Relaxed surfaces of Zr3Hg (Pm-3n)

Miller indices refer to the conventional cell with roughly a = 5.6 Å. A slab's termination, or an adsorbate's site, needn't be the most stable one. Unless it was free, the lattice is the bulk crystal's, which may come from another functional.

A (100) slab (4 Hg and 12 Zr atoms), relaxed in RPBE with the first 8 atoms held:
16
Lattice="5.6426 0 0 0 5.6426 0 0 0 24.8745" pbc="T T F"
Hg 0 0 6.198
Zr 2.821 1.38 6.391
Zr 2.821 4.262 6.391
Zr 0 2.821 7.511
Zr 1.411 0 9.071
Zr 4.232 0 9.071
Hg 2.821 2.821 9.071
Zr 0 2.821 10.482
Hg 0 0 11.861
Zr 2.821 1.399 11.881
Zr 2.821 4.243 11.881
Zr 0 2.821 13.296
Zr 1.366 0 14.613
Zr 4.277 0 14.613
Hg 2.821 2.821 14.834
Zr 0 2.821 15.985

A (100) slab with H added as an adsorbate (1 H, 8 Hg and 24 Zr atoms), relaxed in RPBE with the first 16 atoms held:
33
Lattice="5.6426 5.6426 0 -5.6426 5.6426 0 0 0 24.8745" pbc="T T F"
Zr 0 2.821 6.378
Zr 0 8.464 6.378
Hg -2.821 2.821 7.527
Hg 2.821 2.821 7.527
Zr -4.276 5.643 7.744
Zr -1.366 5.643 7.744
Zr 1.366 5.643 7.744
Zr 4.276 5.643 7.744
Zr 0 2.821 9.071
Zr 0 8.464 9.071
Hg 0 0 10.482
Zr -2.821 4.232 10.482
Zr 2.821 4.232 10.482
Hg 0 5.643 10.482
Zr -2.821 7.053 10.482
Zr 2.821 7.053 10.482
Zr -0.01 2.821 11.906
Zr -0.005 8.464 11.881
Hg -2.822 2.821 13.275
Hg 2.81 2.821 13.276
Zr -4.221 5.649 13.282
Zr -1.42 5.64 13.268
Zr 1.421 5.636 13.282
Zr 4.222 5.645 13.268
Zr 0.01 8.464 14.818
Zr 0.011 2.821 14.925
Zr 2.882 4.288 15.945
Zr -2.76 6.997 15.945
Zr -2.87 4.233 15.974
Zr 2.773 7.052 15.974
Hg -0.013 5.657 16.126
Hg -0.013 11.271 16.126
H 1.476 2.821 16.423

A (100) slab with H added as an adsorbate (1 H, 8 Hg and 24 Zr atoms), relaxed in RPBE with the first 16 atoms held:
33
Lattice="5.6426 5.6426 0 -5.6426 5.6426 0 0 0 24.8745" pbc="T T F"
Hg 0 0 6.198
Hg 0 5.643 6.198
Zr -2.821 4.262 6.391
Zr 2.821 4.262 6.391
Zr -2.821 7.023 6.391
Zr 2.821 7.023 6.391
Zr 0 2.821 7.511
Zr 0 8.464 7.511
Hg -2.821 2.821 9.071
Hg 2.821 2.821 9.071
Zr -4.232 5.643 9.071
Zr -1.411 5.643 9.071
Zr 1.411 5.643 9.071
Zr 4.232 5.643 9.071
Zr 0 2.821 10.482
Zr 0 8.464 10.482
Hg 0 0.003 11.879
Zr -2.818 4.244 11.88
Zr 2.818 4.244 11.88
Hg 0 5.645 11.855
Zr -2.826 7.039 11.884
Zr 2.826 7.039 11.884
Zr 0 2.834 13.278
Zr 0 8.458 13.293
Zr -1.378 5.634 14.604
Zr 1.378 5.634 14.604
Zr -4.281 5.624 14.657
Zr 4.281 5.624 14.657
Hg -2.823 8.459 14.831
Hg 2.823 8.459 14.831
Zr 0 2.755 15.973
Zr 0 8.364 15.975
H 0 0.609 16.223
